Relaxed structures: Fm-3m Cu(111) on P6/mmm LaCu2(0001)

3 cells of Cu(111) on 1 of LaCu2(0001), with [11-2] along [11-20]; the film is strained by −2.0% and −2.0% in the plane and +1.4% along its normal. The learned potential PET-MAD placed the film on the substrate, for up to three pairs of terminations. DFT then relaxed up to 6 Å on each side of the interface, with the rest of the substrate held and the rest of the film rigid, and the same atoms of each slab alone.

The interface (24 Cu and 3 La atoms), relaxed in r2SCAN+rVV10:
27
Lattice="4.2833 0 0 -2.1417 3.7095 0 0 0 34.56" pbc="T T F"
La 2.144 3.703 6.618
Cu 2.146 1.233 8.251
Cu 0.002 2.469 8.254
La 2.135 3.703 10.21
Cu 2.135 1.216 12.089
Cu -0.017 2.458 12.089
La 2.125 3.681 13.967
Cu 2.12 1.203 15.722
Cu -0.018 2.438 15.722
Cu 3.559 1.193 17.718
Cu 1.417 2.453 17.72
Cu -0.746 3.678 17.719
Cu 0.697 1.205 19.789
Cu 2.838 2.444 19.789
Cu 0.699 3.679 19.789
Cu 2.122 1.202 21.859
Cu -0.018 2.438 21.859
Cu 2.123 3.675 21.862
Cu 3.555 1.21 23.937
Cu 1.414 2.447 23.937
Cu -0.728 3.683 23.937
Cu 0.697 1.204 25.993
Cu 2.838 2.44 25.993
Cu 0.697 3.677 25.993
Cu 2.125 1.204 28.051
Cu -0.017 2.44 28.051
Cu 2.125 3.677 28.051

The slab of P6/mmm LaCu2(0001) alone (6 Cu and 3 La atoms), relaxed in r2SCAN+rVV10:
9
Lattice="4.2833 0 0 -2.1417 3.7095 0 0 0 22.4" pbc="T T F"
La 2.144 3.703 6.615
Cu 2.146 1.233 8.248
Cu 0.002 2.469 8.25
La 2.135 3.703 10.207
Cu 2.138 1.231 12.081
Cu -0.005 2.468 12.082
La 2.134 3.699 14.026
Cu 2.133 1.228 15.785
Cu -0.01 2.464 15.785

The strained slab of Fm-3m Cu(111) alone (18 Cu atoms), relaxed in r2SCAN+rVV10:
18
Lattice="4.2833 0 0 -2.1417 3.7095 0 0 0 24" pbc="T T F"
Cu 3.527 1.159 6.806
Cu 1.386 2.396 6.806
Cu -0.756 3.633 6.806
Cu 0.68 1.176 8.875
Cu 2.821 2.412 8.875
Cu 0.68 3.649 8.875
Cu 2.113 1.185 10.949
Cu -0.028 2.422 10.949
Cu 2.113 3.658 10.949
Cu 3.551 1.201 13.029
Cu 1.409 2.437 13.029
Cu -0.732 3.674 13.029
Cu 0.692 1.194 15.085
Cu 2.834 2.43 15.085
Cu 0.692 3.667 15.085
Cu 2.121 1.194 17.144
Cu -0.021 2.43 17.144
Cu 2.121 3.667 17.144

The interface (24 Cu and 3 La atoms), relaxed in r2SCAN+rVV10:
27
Lattice="4.2833 0 0 -2.1417 3.7095 0 0 0 35.84" pbc="T T F"
Cu 2.147 1.245 6.871
Cu 0.005 2.481 6.869
La 0.006 0.005 8.628
Cu 2.143 1.24 10.55
Cu -0.001 2.476 10.553
La -0.001 0.002 12.383
Cu 2.132 1.235 14.272
Cu -0.021 2.478 14.271
La 4.251 0.003 16.127
Cu 2.079 1.262 18.568
Cu -0.058 2.495 18.569
Cu 4.221 0.024 18.855
Cu 1.394 0.032 20.781
Cu 3.503 1.287 20.783
Cu 1.361 2.484 20.784
Cu 2.799 0.03 22.85
Cu 0.657 1.266 22.852
Cu 2.798 2.504 22.851
Cu 4.228 0.032 24.927
Cu 2.086 1.268 24.927
Cu -0.056 2.505 24.927
Cu 1.369 0.025 26.983
Cu 3.51 1.261 26.983
Cu 1.369 2.498 26.983
Cu 2.797 0.025 29.042
Cu 0.655 1.262 29.042
Cu 2.797 2.498 29.042
